Relaxed structures: P63/mmc InGaO3(10-12) on I-42d AgGaSe2(110)

2 cells of InGaO3(10-12) on 2 of AgGaSe2(110), with [1-210] along [1-11]; the film is strained by +4.2% and +0.4% in the plane and −2.1% along its normal. The learned potential PET-MAD placed the film on the substrate, for up to three pairs of terminations. DFT then relaxed up to 6 Å on each side of the interface, with the rest of the substrate held and the rest of the film rigid, and the same atoms of each slab alone.

The interface (22 Ag, 50 Ga, 28 In, 84 O and 44 Se atoms), relaxed in r2SCAN+rVV10:
228
Lattice="6.9204 0 0 3.4195 13.3908 0 0 0 56" pbc="T T F"
Se 2.889 6.029 7.612
Se 8.059 12.725 7.612
Se 6.92 2.494 8.273
Se 5.17 9.19 8.273
Ga 6.448 0.194 8.729
Ag 2.323 3.78 8.718
Ga 4.698 6.889 8.729
Ag 7.493 10.475 8.718
Ag 2.001 6.541 10.028
Ag 7.171 13.237 10.028
Se 6.27 5.834 10.177
Se 4.52 12.53 10.177
Ga 6.018 3.424 10.287
Ga 4.267 10.119 10.287
Se 3.772 2.532 10.476
Se 8.942 9.227 10.476
Se 7.193 2.64 12.272
Se 5.442 9.336 12.272
Ag 6.903 0.014 12.416
Ga 2.578 3.336 12.406
Ag 5.152 6.709 12.416
Ga 7.748 10.031 12.406
Se 2.694 5.754 12.498
Se 7.864 12.449 12.498
Se 3.589 2.408 14.387
Se 8.759 9.103 14.387
Ga 3.46 0 14.517
Ag 6.045 3.348 14.517
Ga 1.71 6.695 14.517
Ag 4.295 10.043 14.517
Se 6.333 5.961 14.647
Se 4.583 12.657 14.647
Se 2.873 5.961 16.501
Se 8.043 12.657 16.501
Ga 0 0 16.631
Ag 2.585 3.348 16.631
Ga 5.17 6.695 16.631
Ag 7.755 10.043 16.631
Se 7.05 2.408 16.762
Se 5.299 9.103 16.762
Se 6.174 5.755 18.616
Se 4.424 12.451 18.616
Ag 3.46 0 18.746
Ga 6.045 3.348 18.746
Ag 1.71 6.695 18.746
Ga 4.295 10.043 18.746
Se 3.748 2.614 18.876
Se 8.918 9.309 18.876
Se 7.209 2.614 20.731
Se 5.458 9.309 20.731
Ag 0 0 20.861
Ga 2.585 3.348 20.861
Ag 5.17 6.695 20.861
Ga 7.755 10.043 20.861
Se 2.714 5.755 20.991
Se 7.884 12.451 20.991
Se 3.589 2.408 22.846
Se 8.759 9.103 22.846
Ga 3.46 0 22.976
Ag 6.045 3.348 22.976
Ga 1.71 6.695 22.976
Ag 4.295 10.043 22.976
Se 6.333 5.961 23.106
Se 4.583 12.657 23.106
Se 8.078 12.609 24.904
Ga 5.129 6.78 25.047
Ag 7.593 9.98 25.028
Se 7.305 2.379 25.074
Se 2.835 6.056 25.057
Ga 3.441 13.388 25.075
Ag 2.886 3.45 25.218
Se 5.114 9.177 25.364
Se 6.442 5.737 26.796
Ga 6.247 3.353 26.964
Se 4.24 12.495 27.146
Ag 6.808 13.027 27.139
Se 4.106 2.273 27.244
Se 8.61 9.422 27.423
Ga 4.007 10.098 27.372
Ag 1.793 6.82 27.671
Ag 5.562 6.956 28.848
Se 7.48 2.986 29.002
Ga 2.955 3.224 29.096
Ag 6.945 0.508 29.306
Se 3.348 5.522 29.268
Ga 7.347 10.287 29.331
Se 5.113 9.388 29.411
Se 6.986 12.675 29.815
O 3.454 12.107 30.594
O 3.182 2.439 30.859
O 8.234 9.882 30.86
O 5.008 7.035 31.542
O 6.588 1.911 31.628
O 8.294 6.994 31.564
Ga 1.398 2.555 31.716
Ga 4.878 2.543 31.773
In 8.636 11.932 31.761
In 3.172 5.898 31.871
In 4.965 12.371 31.916
In 6.655 5.804 32.014
O 4.96 4.344 32.236
O 1.406 4.317 32.265
Ga 8.346 8.727 32.309
Ga 4.934 8.662 32.451
O 4.916 10.441 33.007
O 3.195 8.207 33.107
O 6.709 12.64 33.098
O 1.59 1.351 33.173
O 6.647 8.329 33.238
O 10.09 12.746 33.22
O 4.803 1.515 33.338
O 8.474 10.383 33.319
Ga 6.638 1.155 33.909
O 3.199 5.673 34.038
Ga 3.193 1.064 34.084
O 6.64 5.674 34.147
In 4.907 4.324 34.445
In 6.679 10.948 34.404
In 1.473 4.365 34.457
In 3.199 11.064 34.514
O 6.683 2.946 34.744
O 3.154 2.978 34.812
Ga 3.187 7.471 34.863
Ga 6.653 7.47 34.919
O 6.68 0.312 35.744
O 4.905 7.07 35.662
O 8.396 7.064 35.659
O 3.201 9.232 35.701
O 6.644 9.223 35.744
O 4.951 11.535 35.683
O 8.355 11.556 35.748
O 3.204 0.293 35.788
O 1.471 4.422 36.596
O 4.931 4.422 36.596
Ga 4.902 13.319 36.576
Ga 8.363 13.319 36.576
In 3.204 3.081 36.974
In 6.664 3.081 36.974
In 4.914 9.776 36.974
In 8.374 9.776 36.974
O 1.477 1.738 37.353
O 4.937 1.738 37.353
Ga 4.924 6.232 37.372
Ga 8.384 6.232 37.372
O 3.194 5.829 38.185
O 6.654 5.829 38.185
O 4.92 8.005 38.229
O 8.38 8.005 38.229
O 3.182 10.299 38.262
O 6.642 10.299 38.262
O 4.905 12.473 38.304
O 8.366 12.473 38.304
O 3.205 3.175 39.136
O 6.665 3.175 39.136
Ga 3.176 12.072 39.117
Ga 6.636 12.072 39.117
In 1.478 1.835 39.515
In 4.938 1.835 39.515
In 3.188 8.529 39.515
In 6.648 8.529 39.515
O 3.211 0.492 39.893
O 6.671 0.492 39.893
Ga 3.197 4.985 39.913
Ga 6.657 4.985 39.913
O 1.468 4.582 40.725
O 4.928 4.582 40.725
O 3.193 6.758 40.769
O 6.654 6.758 40.769
O 4.916 9.052 40.803
O 8.376 9.052 40.803
O 3.179 11.226 40.844
O 6.639 11.226 40.844
O 1.479 1.928 41.677
O 4.939 1.928 41.677
Ga 4.91 10.825 41.658
Ga 8.37 10.825 41.658
In 3.212 0.588 42.056
In 6.672 0.588 42.056
In 4.922 7.283 42.055
In 8.382 7.283 42.055
O 4.904 12.636 42.434
O 8.364 12.636 42.434
Ga 1.471 3.739 42.454
Ga 4.931 3.739 42.454
O 3.203 3.367 43.263
O 6.663 3.367 43.263
O 4.915 9.951 43.331
O 8.376 9.951 43.331
O 1.468 5.53 43.351
O 4.928 5.53 43.351
O 3.191 7.798 43.358
O 6.651 7.798 43.358
Ga 3.186 9.606 44.054
Ga 6.646 9.606 44.054
O 3.213 0.706 44.222
O 6.673 0.706 44.222
In 3.198 5.983 44.623
In 6.658 5.983 44.623
In 4.905 12.785 44.581
In 8.366 12.785 44.581
O 3.178 11.409 44.841
O 6.639 11.409 44.841
Ga 3.206 2.552 45.044
Ga 6.666 2.552 45.044
O 1.476 2.092 45.771
O 4.937 2.092 45.771
O 3.19 8.959 45.842
O 6.65 8.959 45.842
O 3.2 4.302 45.877
O 6.66 4.302 45.877
O 4.927 6.715 45.978
O 8.387 6.715 45.978
Ga 4.919 8.454 46.53
Ga 8.379 8.454 46.53
O 4.907 12.571 46.797
O 8.367 12.571 46.797
In 3.184 11.149 46.974
In 6.644 11.149 46.974
Ga 1.482 1.041 47.373
Ga 4.942 1.041 47.373
In 1.483 4.901 47.38
In 4.943 4.901 47.38
O 4.918 9.967 47.607
O 8.378 9.967 47.607
O 3.212 1.253 47.938
O 6.672 1.253 47.938
O 3.214 5.287 48.376
O 6.674 5.287 48.376

The strained slab of P63/mmc InGaO3(10-12) alone (28 Ga, 28 In and 84 O atoms), relaxed in r2SCAN+rVV10:
140
Lattice="6.9204 0 0 3.4195 13.3908 0 0 0 32" pbc="T T F"
O 3.408 12.142 7.147
O 7.813 9.986 7.391
O 3.198 2.256 7.649
O 6.662 2.355 7.621
O 4.911 7.073 7.898
O 8.334 6.989 7.958
Ga 1.469 2.6 8.165
Ga 4.932 2.597 8.162
In 8.612 11.709 8.189
In 6.622 5.897 8.515
In 3.171 5.969 8.539
In 4.795 12.465 8.535
O 4.907 4.442 8.713
Ga 8.21 8.757 8.668
O 1.48 4.397 8.76
Ga 4.894 8.617 8.976
O 6.721 12.635 9.373
O 4.897 10.399 9.534
O 3.184 8.12 9.628
O 1.468 1.288 9.661
O 6.597 8.146 9.668
O 4.937 1.558 9.785
O 9.975 12.696 9.806
O 8.446 10.259 9.899
Ga 3.231 1.113 10.438
Ga 6.631 1.098 10.539
O 3.208 5.64 10.666
O 6.636 5.637 10.651
In 1.467 4.339 10.943
In 4.921 4.269 10.921
In 6.68 11.002 10.88
In 3.185 10.978 11.009
O 3.157 2.93 11.267
O 6.702 2.927 11.277
Ga 3.181 7.453 11.402
Ga 6.65 7.453 11.424
O 3.215 0.254 12.159
O 4.92 7.073 12.179
O 8.377 7.064 12.172
O 3.207 9.199 12.231
O 6.639 9.229 12.196
O 4.947 11.523 12.167
O 6.684 0.304 12.306
O 8.354 11.538 12.251
O 1.477 4.396 13.085
O 4.937 4.396 13.085
Ga 4.908 13.293 13.066
Ga 8.368 13.293 13.066
In 3.21 3.056 13.464
In 6.67 3.056 13.464
In 4.92 9.75 13.464
In 8.38 9.75 13.464
O 1.483 1.713 13.842
O 4.943 1.713 13.842
Ga 4.929 6.206 13.862
Ga 8.39 6.206 13.862
O 3.2 5.803 14.674
O 6.66 5.803 14.674
O 4.926 7.979 14.718
O 8.386 7.979 14.718
O 3.188 10.273 14.752
O 6.648 10.273 14.752
O 4.911 12.447 14.793
O 8.371 12.447 14.793
O 3.211 3.149 15.626
O 6.671 3.149 15.626
Ga 3.182 12.046 15.607
Ga 6.642 12.046 15.607
In 1.484 1.809 16.005
In 4.944 1.809 16.005
In 3.194 8.504 16.004
In 6.654 8.504 16.004
O 3.217 0.466 16.383
O 6.677 0.466 16.383
Ga 3.203 4.96 16.403
Ga 6.663 4.96 16.403
O 1.474 4.557 17.215
O 4.934 4.557 17.215
O 3.199 6.732 17.259
O 6.66 6.732 17.259
O 4.922 9.027 17.292
O 8.382 9.027 17.292
O 3.185 11.201 17.334
O 6.645 11.201 17.334
Ga 4.916 10.8 18.147
Ga 8.376 10.8 18.147
O 1.485 1.903 18.166
O 4.945 1.903 18.166
In 3.217 0.562 18.545
In 6.678 0.562 18.545
In 4.928 7.257 18.545
In 8.388 7.257 18.545
Ga 1.477 3.713 18.943
Ga 4.937 3.713 18.943
O 4.91 12.61 18.924
O 8.37 12.61 18.924
O 3.209 3.341 19.753
O 6.669 3.341 19.753
O 1.474 5.505 19.84
O 4.934 5.505 19.84
O 3.196 7.772 19.848
O 6.657 7.772 19.848
O 4.921 9.925 19.821
O 8.382 9.925 19.821
Ga 3.192 9.581 20.543
Ga 6.652 9.581 20.543
O 3.219 0.681 20.712
O 6.679 0.681 20.712
In 3.204 5.958 21.113
In 6.664 5.958 21.113
In 4.911 12.759 21.071
In 8.372 12.759 21.071
O 3.184 11.383 21.331
O 6.645 11.383 21.331
Ga 3.212 2.526 21.534
Ga 6.672 2.526 21.534
O 1.482 2.067 22.261
O 4.943 2.067 22.261
O 3.196 8.934 22.331
O 6.656 8.934 22.331
O 3.206 4.276 22.366
O 6.666 4.276 22.366
O 4.933 6.689 22.468
O 8.393 6.689 22.468
Ga 4.925 8.428 23.019
Ga 8.385 8.428 23.019
O 4.913 12.545 23.286
O 8.373 12.545 23.286
In 3.19 11.124 23.464
In 6.65 11.124 23.464
Ga 1.488 1.016 23.862
Ga 4.948 1.016 23.862
In 1.489 4.875 23.87
In 4.949 4.875 23.87
O 4.924 9.942 24.097
O 8.384 9.942 24.097
O 3.218 1.227 24.427
O 6.678 1.227 24.427
O 3.22 5.262 24.866
O 6.68 5.262 24.866
